Relaxed structures from a DFT study of these cases:
- interstitial H in RhAl (Pm-3m)
- off-center H on Rh's site in RhAl (Pm-3m)
- off-center H on Al's site in RhAl (Pm-3m)

They can include metastable forms and reference structures, such as a clean host or a free molecule. Learned potentials proposed many of the starting structures, and made any amorphous part.

A periodic cell (Al108HRh108), relaxed in r2SCAN:
217
Lattice="8.9369 8.9369 8.9369 -8.9369 8.9369 -8.9369 -8.9369 8.9369 8.9369" pbc="T T T"
H -8.937 8.937 -7.447
Rh -5.954 5.954 -5.953
Rh -5.969 8.937 -5.956
Rh -8.937 11.904 -5.956
Rh -8.937 8.937 -5.815
Al -4.468 4.468 -4.469
Al -4.468 7.448 -4.466
Al -4.468 10.426 -4.466
Al -7.434 7.434 -4.439
Al -10.439 10.439 -4.439
Al -7.434 10.439 -4.439
Rh -5.955 5.955 -2.973
Rh -2.978 5.959 -2.979
Rh -5.953 8.937 -2.972
Rh -2.978 8.937 -2.978
Rh -11.919 11.919 -2.973
Rh -8.937 11.921 -2.972
Rh -5.955 11.919 -2.973
Rh -2.978 11.915 -2.979
Rh -8.937 8.937 -2.929
Al -4.469 4.469 -1.489
Al -7.447 7.447 -1.479
Al -4.465 7.447 -1.486
Al -1.489 7.447 -1.489
Al -10.427 10.427 -1.479
Al -7.447 10.427 -1.479
Al -4.465 10.427 -1.486
Al -1.489 10.426 -1.489
Al -13.405 13.405 -1.489
Al -10.427 13.408 -1.486
Al -7.447 13.408 -1.486
Al -4.469 13.405 -1.489
Rh -2.983 2.983 -0.004
Rh -5.957 5.957 0.002
Rh -2.977 5.958 0.001
Rh 0 5.955 -0.001
Rh -8.937 8.937 0.015
Rh -5.954 8.937 0.003
Rh -2.976 8.937 0.001
Rh 0 8.937 0
Rh -11.917 11.917 0.002
Rh -8.937 11.919 0.003
Rh -5.957 11.917 0.002
Rh -2.977 11.916 0.001
Rh 0 11.919 -0.001
Rh -14.89 14.89 -0.004
Rh -11.916 14.896 0.001
Rh -8.937 14.897 0.001
Rh -5.958 14.896 0.001
Rh -2.983 14.89 -0.004
Al -1.518 1.518 1.489
Al -4.469 4.469 1.489
Al -1.486 4.467 1.489
Al 1.486 4.467 1.489
Al -7.446 7.446 1.489
Al -4.466 7.447 1.489
Al -1.488 7.446 1.489
Al 1.488 7.446 1.489
Al -10.427 10.427 1.489
Al -7.446 10.427 1.489
Al -4.466 10.427 1.489
Al -1.488 10.427 1.489
Al 1.488 10.427 1.489
Al -13.405 13.405 1.489
Al -10.427 13.408 1.489
Al -7.447 13.408 1.489
Al -4.469 13.405 1.489
Al -1.486 13.407 1.489
Al 1.486 13.407 1.489
Al -16.356 16.356 1.489
Al -13.407 16.387 1.489
Al -10.427 16.386 1.489
Al -7.446 16.386 1.489
Al -4.467 16.387 1.489
Al -1.518 16.356 1.489
Al -13.407 19.36 1.489
Al -4.467 19.36 1.489
Rh -2.983 2.983 2.983
Rh 2.983 2.983 2.983
Rh -5.957 5.957 2.977
Rh -2.977 5.958 2.978
Rh 0 5.955 2.98
Rh 2.977 5.958 2.978
Rh -8.937 8.937 2.964
Rh -5.954 8.937 2.976
Rh -2.976 8.937 2.978
Rh 0 8.937 2.979
Rh 2.976 8.937 2.978
Rh -11.917 11.917 2.977
Rh -8.937 11.919 2.976
Rh -5.957 11.917 2.977
Rh -2.977 11.916 2.978
Rh 0 11.919 2.98
Rh 2.977 11.916 2.978
Rh -11.916 14.896 2.978
Rh -8.937 14.897 2.978
Rh -5.958 14.896 2.978
Rh -2.983 14.89 2.983
Rh 0 14.906 2.981
Rh -11.919 17.874 2.98
Rh -8.937 17.874 2.979
Rh -5.955 17.874 2.98
Rh -2.967 17.874 2.981
Rh -8.937 20.85 2.978
Al -4.469 4.469 4.468
Al -1.489 4.469 4.471
Al 1.489 4.469 4.471
Al 4.469 4.469 4.468
Al -7.447 7.447 4.458
Al -4.465 7.447 4.465
Al -1.489 7.447 4.468
Al 1.489 7.447 4.468
Al 4.465 7.447 4.465
Al -10.427 10.427 4.458
Al -7.447 10.427 4.458
Al -4.465 10.427 4.465
Al -1.489 10.426 4.468
Al 1.489 10.426 4.468
Al 4.465 10.427 4.465
Al -10.427 13.408 4.465
Al -7.447 13.408 4.465
Al -4.469 13.405 4.468
Al -1.489 13.405 4.471
Al 1.489 13.405 4.471
Al -10.426 16.385 4.468
Al -7.447 16.385 4.468
Al -4.469 16.385 4.471
Al -1.503 16.371 4.497
Al -10.426 19.362 4.468
Al -7.447 19.362 4.468
Al -4.469 19.363 4.471
Rh -8.937 8.937 5.908
Rh -5.955 5.955 5.952
Rh -2.978 5.959 5.958
Rh 0 5.959 5.959
Rh 2.978 5.959 5.958
Rh -5.953 8.937 5.951
Rh -2.978 8.937 5.957
Rh 0 8.937 5.958
Rh 2.978 8.937 5.957
Rh -11.919 11.919 5.952
Rh -8.937 11.921 5.951
Rh -5.955 11.919 5.952
Rh -2.978 11.915 5.958
Rh 0 11.915 5.959
Rh 2.978 11.915 5.958
Rh -8.937 14.896 5.957
Rh -5.959 14.895 5.958
Rh -2.982 14.892 5.964
Rh 0 14.89 5.965
Rh -8.937 17.874 5.958
Rh -5.959 17.874 5.959
Rh -2.984 17.874 5.965
Rh -8.937 20.852 5.957
Rh -5.959 20.852 5.958
Al -7.434 7.434 7.418
Al -4.468 7.448 7.445
Al -1.49 7.448 7.448
Al 1.49 7.448 7.448
Al 4.468 7.448 7.445
Al -10.439 10.439 7.418
Al -7.434 10.439 7.418
Al -4.468 10.426 7.445
Al -1.49 10.425 7.448
Al 1.49 10.425 7.448
Al 4.468 10.426 7.445
Al -10.426 13.406 7.445
Al -7.448 13.406 7.445
Al -4.468 13.406 7.448
Al -7.448 16.384 7.448
Al -7.448 19.363 7.448
Al -10.426 22.341 7.445
Al -7.448 22.341 7.445
Al -1.49 13.402 7.451
Al 1.49 13.402 7.451
Al -4.472 16.383 7.451
Al -1.49 16.384 7.458
Al -4.472 19.364 7.451
Rh -8.937 8.937 8.794
Rh -5.969 8.937 8.935
Rh -2.982 8.937 8.936
Rh 0 8.937 8.937
Rh 2.982 8.937 8.936
Rh 5.969 8.937 8.935
Rh -8.937 11.904 8.935
Rh -5.954 11.92 8.932
Rh -2.979 11.914 8.937
Rh 0 11.913 8.937
Rh 2.979 11.914 8.937
Rh -5.959 14.894 8.937
Rh -2.98 14.894 8.939
Rh 0 14.891 8.94
Rh -5.96 17.874 8.937
Rh -2.983 17.874 8.94
Rh -5.959 20.853 8.937
Rh -8.937 23.843 8.935
Al -1.491 10.425 10.426
Al 1.491 10.425 10.426
Al -7.419 10.454 10.426
Al -4.468 13.406 10.426
Al -1.49 13.403 10.426
Al 1.49 13.403 10.426
Al -4.471 16.384 10.426
Al -1.491 16.383 10.426
Al -4.471 19.364 10.426
Rh -2.979 11.914 11.915
Rh 2.979 11.914 11.915
Rh -2.98 14.894 11.914
Rh 0 14.891 11.913
Rh -2.983 17.874 11.913
Al -1.49 13.402 13.402
Al 1.49 13.402 13.402
Al -1.49 16.384 13.395
Rh -2.982 14.892 14.889
Rh 0 14.89 14.888
Rh -2.984 17.874 14.888
Al -1.503 16.371 16.355

A periodic cell (Al108HRh107), relaxed in r2SCAN:
216
Lattice="8.9369 8.9369 8.9369 -8.9369 8.9369 -8.9369 -8.9369 8.9369 8.9369" pbc="T T T"
Al -7.508 7.516 -7.508
Al -7.45 10.375 -7.45
Rh -5.966 5.967 -5.966
Rh -5.957 8.933 -5.957
Rh -5.956 11.912 -5.956
Rh -8.937 8.943 -5.92
Al -4.473 7.447 -4.473
Al -7.451 7.451 -4.469
Al -10.425 10.424 -4.462
Al -7.449 10.424 -4.462
Al -4.469 10.424 -4.469
Al -10.426 13.4 -4.47
Al -7.448 13.4 -4.47
Al -4.463 13.409 -4.463
Rh -5.959 5.958 -2.979
Rh -2.981 5.957 -2.981
Rh -8.937 8.937 -2.951
Rh -5.956 8.937 -2.977
Rh -2.978 8.936 -2.978
Rh -11.919 11.918 -2.977
Rh -8.937 11.917 -2.976
Rh -5.955 11.918 -2.977
Rh -2.977 11.917 -2.977
Al -1.498 4.465 -1.498
Al -7.447 7.448 -1.487
Al -4.469 7.446 -1.49
Al -1.489 7.441 -1.489
Al -10.428 10.428 -1.486
Al -7.446 10.428 -1.486
Al -4.466 10.428 -1.489
Al -1.488 10.422 -1.488
Al -13.415 13.415 -1.486
Al -10.428 13.406 -1.489
Al -7.446 13.406 -1.489
Al -4.459 13.415 -1.486
Al -1.485 13.411 -1.485
H 0 1.348 0
Rh -2.972 2.973 0
Rh 0 2.98 0
Rh 0 5.936 0
Rh -5.957 5.957 0
Rh -2.981 5.955 0
Rh -8.937 8.938 0
Rh -5.955 8.938 0
Rh -2.978 8.934 0
Rh 0 8.918 0
Rh -11.919 11.919 0
Rh -8.937 11.918 0
Rh -5.955 11.919 0
Rh -2.977 11.917 0
Rh 0 11.887 0
Rh -14.904 14.909 0
Rh -11.916 14.895 0
Rh -8.937 14.894 0
Rh -5.958 14.895 0
Rh -2.969 14.909 0
Rh 0 14.865 0
Al -1.429 16.453 1.429
Al -1.498 4.465 1.498
Al 1.498 4.465 1.498
Al -7.447 7.448 1.487
Al -4.469 7.446 1.49
Al -1.489 7.441 1.489
Al 1.489 7.441 1.489
Al -10.428 10.428 1.486
Al -7.446 10.428 1.486
Al -4.466 10.428 1.489
Al -1.488 10.422 1.488
Al 1.488 10.422 1.488
Al -13.415 13.415 1.486
Al -10.428 13.406 1.489
Al -7.446 13.406 1.489
Al -4.459 13.415 1.486
Al -1.485 13.411 1.485
Al 1.485 13.411 1.485
Al -13.406 16.388 1.486
Al -10.424 16.385 1.49
Al -7.45 16.385 1.49
Al -4.468 16.388 1.486
Al -1.487 19.312 1.487
Rh 0 2.973 2.972
Rh -5.959 5.958 2.979
Rh -2.981 5.957 2.981
Rh 0 5.955 2.981
Rh 2.981 5.957 2.981
Rh -8.937 8.937 2.951
Rh -5.956 8.937 2.977
Rh -2.978 8.936 2.978
Rh 0 8.934 2.978
Rh 2.978 8.936 2.978
Rh -11.919 11.918 2.977
Rh -8.937 11.917 2.976
Rh -5.955 11.918 2.977
Rh -2.977 11.917 2.977
Rh 0 11.917 2.977
Rh 2.977 11.917 2.977
Rh -11.916 14.895 2.978
Rh -8.937 14.894 2.98
Rh -5.957 14.895 2.978
Rh -2.971 14.904 2.971
Rh 0 14.909 2.969
Rh -11.914 17.874 2.981
Rh -8.937 17.874 2.982
Rh -5.96 17.874 2.981
Rh -2.98 17.87 2.98
Rh -2.981 20.849 2.981
Al -4.473 7.447 4.473
Al -1.49 7.446 4.469
Al 1.49 7.446 4.469
Al 4.473 7.447 4.473
Al -7.451 7.451 4.469
Al -10.425 10.424 4.462
Al -7.449 10.424 4.462
Al -4.469 10.424 4.469
Al -1.489 10.428 4.466
Al 1.489 10.428 4.466
Al 4.469 10.424 4.469
Al -10.426 13.4 4.47
Al -7.448 13.4 4.47
Al -4.463 13.409 4.463
Al -1.486 13.415 4.459
Al 1.486 13.415 4.459
Al 4.463 13.409 4.463
Al -10.427 16.383 4.468
Al -7.447 16.383 4.468
Al -4.464 16.384 4.464
Al -1.486 16.388 4.468
Al -10.426 19.365 4.47
Al -7.448 19.365 4.47
Al -4.467 19.361 4.467
Al -4.474 22.346 4.474
Rh -8.937 8.943 5.92
Rh -5.966 5.967 5.966
Rh -2.979 5.958 5.959
Rh 0 5.957 5.957
Rh 2.979 5.958 5.959
Rh 5.966 5.967 5.966
Rh -5.957 8.933 5.957
Rh -2.977 8.937 5.956
Rh 0 8.938 5.955
Rh 2.977 8.937 5.956
Rh 5.957 8.933 5.957
Rh -8.937 11.91 5.965
Rh -5.956 11.912 5.956
Rh -2.977 11.918 5.955
Rh 0 11.919 5.955
Rh 2.977 11.918 5.955
Rh 5.956 11.912 5.956
Rh -8.937 14.892 5.956
Rh -5.956 14.894 5.956
Rh -2.978 14.895 5.957
Rh 0 14.895 5.958
Rh -8.937 17.871 5.958
Rh -5.958 17.873 5.958
Rh -2.981 17.874 5.96
Rh -8.937 20.854 5.96
Rh -5.96 20.854 5.96
Al -1.487 7.448 7.447
Al 1.487 7.448 7.447
Al -7.45 10.375 7.45
Al -4.462 10.424 7.449
Al -1.486 10.428 7.446
Al 1.486 10.428 7.446
Al 4.462 10.424 7.449
Al 7.45 10.375 7.45
Al -7.439 13.401 7.439
Al -4.47 13.4 7.448
Al -1.489 13.406 7.446
Al 1.489 13.406 7.446
Al 4.47 13.4 7.448
Al -7.448 16.378 7.448
Al -4.468 16.383 7.447
Al -1.49 16.385 7.45
Al -7.448 19.359 7.448
Al -4.47 19.365 7.448
Al -7.508 7.516 7.508
Al -4.469 7.451 7.451
Al 4.469 7.451 7.451
Al 7.508 7.516 7.508
Al -7.451 22.348 7.451
Rh -5.92 8.943 8.937
Rh -2.951 8.937 8.937
Rh 0 8.938 8.937
Rh 2.951 8.937 8.937
Rh 5.92 8.943 8.937
Rh -5.965 11.91 8.937
Rh -2.976 11.917 8.937
Rh 0 11.918 8.937
Rh 2.976 11.917 8.937
Rh -5.956 14.892 8.937
Rh -2.98 14.894 8.937
Rh 0 14.894 8.937
Rh -5.958 17.871 8.937
Rh -2.982 17.874 8.937
Rh -5.96 20.854 8.937
Al -4.462 10.424 10.425
Al -1.486 10.428 10.428
Al 1.486 10.428 10.428
Al 4.462 10.424 10.425
Al -4.47 13.4 10.426
Al -1.489 13.406 10.428
Al 1.489 13.406 10.428
Al 4.47 13.4 10.426
Al -4.468 16.383 10.427
Al -1.49 16.385 10.424
Al -4.47 19.365 10.426
Rh -2.977 11.918 11.919
Rh 0 11.919 11.919
Rh 2.977 11.918 11.919
Rh -2.978 14.895 11.916
Rh 0 14.895 11.916
Rh -2.981 17.874 11.914
Al -1.486 13.415 13.415
Al 1.486 13.415 13.415
Al -1.486 16.388 13.406
Rh 0 14.909 14.904

A periodic cell (Al107HRh108), relaxed in r2SCAN:
216
Lattice="8.9369 8.9369 8.9369 -8.9369 8.9369 -8.9369 -8.9369 8.9369 8.9369" pbc="T T T"
Al -7.448 7.508 -7.447
Al -10.368 10.423 -7.447
Rh -5.984 11.89 -5.965
Rh -5.947 8.926 -5.944
Rh -8.946 11.924 -5.945
Al -4.469 4.471 -4.469
Al -7.449 7.457 -4.48
Al -4.483 7.46 -4.482
Al -10.416 10.424 -4.479
Al -7.46 10.41 -4.508
Al -4.476 10.419 -4.477
Al -10.413 13.39 -4.482
Rh -2.976 2.978 -2.976
Rh -5.959 5.96 -2.981
Rh -2.979 5.957 -2.979
Rh -8.935 8.938 -2.968
Rh -5.961 8.939 -2.969
Rh -2.981 8.936 -2.981
Rh -11.913 11.915 -2.981
Rh -8.933 11.912 -2.97
Rh -5.958 11.915 -2.991
Rh -2.98 11.916 -2.982
Al -1.479 1.487 -1.479
Al -4.465 4.467 -1.489
Al -1.476 4.453 -1.476
Al -7.448 7.447 -1.49
Al -4.469 7.447 -1.492
Al -1.492 7.447 -1.491
Al -10.426 10.426 -1.49
Al -7.446 10.427 -1.492
Al -4.47 10.427 -1.493
Al -1.491 10.427 -1.491
Al -13.406 13.408 -1.489
Al -10.426 13.404 -1.492
Al -7.446 13.403 -1.493
Al -4.469 13.405 -1.494
Al -1.488 13.409 -1.488
Rh -5.958 5.957 0
Rh -2.977 5.956 0
Rh -0.001 5.971 0.001
Rh -8.937 8.936 0.003
Rh -5.957 8.937 0.003
Rh -2.98 8.938 -0.001
Rh -0.001 8.941 -0.001
Rh -11.916 11.916 0
Rh -8.936 11.916 0.002
Rh -5.957 11.916 -0.003
Rh -2.98 11.917 -0.001
Rh -0.001 11.913 -0.001
Rh -11.918 14.896 0
Rh -8.936 14.894 -0.001
Rh -5.957 14.894 -0.001
Rh -2.977 14.897 0
Rh 0.004 14.887 0.004
Rh -11.903 17.873 0.002
Al -4.466 4.467 1.489
Al -1.479 4.457 1.489
Al 1.461 4.468 1.489
Al -7.447 7.446 1.489
Al -4.467 7.445 1.489
Al -1.492 7.449 1.489
Al 1.488 7.451 1.489
Al -10.427 10.426 1.489
Al -7.447 10.427 1.489
Al -4.469 10.427 1.489
Al -1.491 10.427 1.489
Al 1.489 10.427 1.489
Al -13.407 13.407 1.489
Al -10.428 13.407 1.489
Al -7.446 13.405 1.489
Al -4.466 13.408 1.489
Al -1.488 13.407 1.489
Al 1.489 13.408 1.489
Al -13.417 16.394 1.489
Al -10.425 16.382 1.489
Al -7.447 16.383 1.489
Al -4.467 16.386 1.489
Al -1.477 16.397 1.489
Al -13.425 19.336 1.489
Rh -5.958 5.957 2.979
Rh -2.977 5.956 2.979
Rh -0.001 5.971 2.978
Rh 2.974 5.957 2.975
Rh -8.937 8.936 2.976
Rh -5.957 8.937 2.976
Rh -2.98 8.938 2.98
Rh -0.001 8.941 2.98
Rh 2.979 8.938 2.979
Rh -11.916 11.916 2.979
Rh -8.936 11.916 2.977
Rh -5.957 11.916 2.982
Rh -2.98 11.917 2.98
Rh -0.001 11.913 2.98
Rh 2.979 11.913 2.979
Rh -11.918 14.896 2.979
Rh -8.936 14.894 2.98
Rh -5.957 14.894 2.98
Rh -2.977 14.897 2.979
Rh 0.004 14.887 2.975
Rh 2.975 14.888 2.975
Rh -11.903 17.873 2.977
Rh -8.933 17.873 2.98
Rh -5.961 17.873 2.98
Rh -2.987 17.877 2.975
Rh -0.008 17.867 2.987
Al -4.465 4.467 4.468
Al 1.483 4.462 4.461
Al -7.448 7.447 4.469
Al -4.469 7.447 4.471
Al -1.492 7.447 4.47
Al 1.489 7.447 4.468
Al 4.468 7.446 4.469
Al -10.426 10.426 4.469
Al -7.446 10.427 4.471
Al -4.47 10.427 4.472
Al -1.491 10.427 4.47
Al 1.489 10.427 4.469
Al 4.471 10.426 4.471
Al -10.426 13.404 4.471
Al -7.446 13.403 4.472
Al -4.469 13.405 4.473
Al -1.488 13.409 4.467
Al 1.489 13.407 4.467
Al -10.428 16.382 4.469
Al -7.447 16.383 4.47
Al -4.465 16.386 4.467
Al -1.473 16.401 4.451
Al -10.427 19.363 4.467
Al -7.447 19.363 4.469
Al -4.466 19.363 4.467
Rh -8.935 8.938 5.947
Rh -5.961 8.939 5.948
Rh -8.933 11.912 5.949
Rh -5.959 5.96 5.96
Rh -2.979 5.957 5.958
Rh 0 5.956 5.956
Rh 2.979 5.957 5.955
Rh 5.96 5.96 5.96
Rh -2.981 8.936 5.96
Rh 0 8.937 5.958
Rh 2.98 8.936 5.958
Rh 5.96 8.937 5.96
Rh -5.958 11.915 5.97
Rh -2.98 11.916 5.961
Rh -0.001 11.916 5.958
Rh 2.979 11.916 5.958
Rh -8.937 14.893 5.96
Rh -5.958 14.894 5.961
Rh -2.977 14.896 5.956
Rh 0 14.897 5.956
Rh -8.937 17.874 5.958
Rh -5.957 17.873 5.958
Rh -2.977 17.873 5.956
Rh -8.938 20.853 5.957
Rh -5.957 20.853 5.958
Al -1.491 7.446 7.447
Al 1.49 7.446 7.446
Al 4.472 7.449 7.449
Al -1.491 10.426 7.449
Al 1.49 10.426 7.447
Al 4.471 10.426 7.449
Al -1.492 13.405 7.448
Al 1.489 13.407 7.445
Al -7.448 16.384 7.448
Al -4.468 16.382 7.447
Al -1.489 16.384 7.445
Al -7.447 19.364 7.447
Al -4.466 19.363 7.445
Al -7.448 22.344 7.449
Al -7.449 7.457 7.459
Al -4.483 7.46 7.461
Al 7.464 7.464 7.465
Al -7.46 10.41 7.487
Al -4.476 10.419 7.456
Al -7.454 13.399 7.455
Al -4.475 13.4 7.458
Rh -5.947 8.926 8.923
Rh 0.003 8.936 8.936
Rh 2.976 8.936 8.936
Rh 5.95 8.941 8.941
Rh 8.929 8.93 8.929
Rh -8.946 11.924 8.924
Rh -5.984 11.89 8.944
Rh -2.982 11.912 8.941
Rh 0 11.916 8.937
Rh 2.977 11.916 8.937
Rh 5.954 11.912 8.941
Rh -5.962 14.894 8.941
Rh -2.981 14.893 8.937
Rh -0.001 14.894 8.937
Rh -5.958 17.874 8.936
Rh -2.979 17.873 8.937
Rh -5.957 20.85 8.936
Rh -5.962 23.825 8.941
Al -1.489 10.425 10.426
Al 1.49 10.426 10.426
Al 4.471 10.426 10.426
H -6.753 11.401 10.426
Al -4.473 13.4 10.426
Al -1.492 13.403 10.426
Al 1.489 13.405 10.426
Al -4.47 16.383 10.426
Al -1.49 16.383 10.426
Al -4.468 19.363 10.426
Rh -2.982 11.912 11.912
Rh 0 11.916 11.916
Rh 2.977 11.916 11.916
Rh 5.954 11.912 11.912
Rh -2.981 14.893 11.916
Rh -0.001 14.894 11.916
Rh -2.979 17.873 11.916
Al -4.475 13.4 13.395
Al -1.492 13.405 13.405
Al 1.489 13.407 13.407
Al -1.489 16.384 13.407
Rh 0 14.897 14.897
